Relaxed crystal structures

Co7Pd (P-6m2), relaxed in r2SCAN:
{"group": "P-6m2", "cell": {"a": 5.061, "c": 4.07}, "sites": [["Co", "1a", 0, 0, 0], ["Co", "3j", 0.5062, 0.4938, 0], ["Co", "3k", 0.8331, 0.1669, 0.5], ["Pd", "1d", "1/3", "2/3", 0.5]]}

Hf3NbCo8 (R3m), relaxed in r2SCAN:
{"group": "R3m", "cell": {"a": 4.853, "c": 23.754}, "sites": [["Hf", "3a", 0, 0, 0], ["Hf", "3a", 0, 0, 0.1268], ["Hf", "3a", 0, 0, 0.5051], ["Nb", "3a", 0, 0, 0.6298], ["Co", "3a", 0, 0, 0.3145], ["Co", "3a", 0, 0, 0.8149], ["Co", "9b", 0.1667, 0.8333, 0.8983], ["Co", "9b", 0.1667, 0.8333, 0.3981]]}

TaMnCo4 (F-43m), relaxed in r2SCAN:
{"group": "F-43m", "cell": {"a": 6.657}, "sites": [["Ta", "4a", 0, 0, 0], ["Mn", "4c", 0.25, 0.25, 0.25], ["Co", "16e", 0.6246, 0.6246, 0.6246]]}

MgMnCo4 (F-43m), relaxed in r2SCAN:
{"group": "F-43m", "cell": {"a": 6.729}, "sites": [["Mg", "4a", 0, 0, 0], ["Mn", "4c", 0.25, 0.25, 0.25], ["Co", "16e", 0.6245, 0.6245, 0.6245]]}
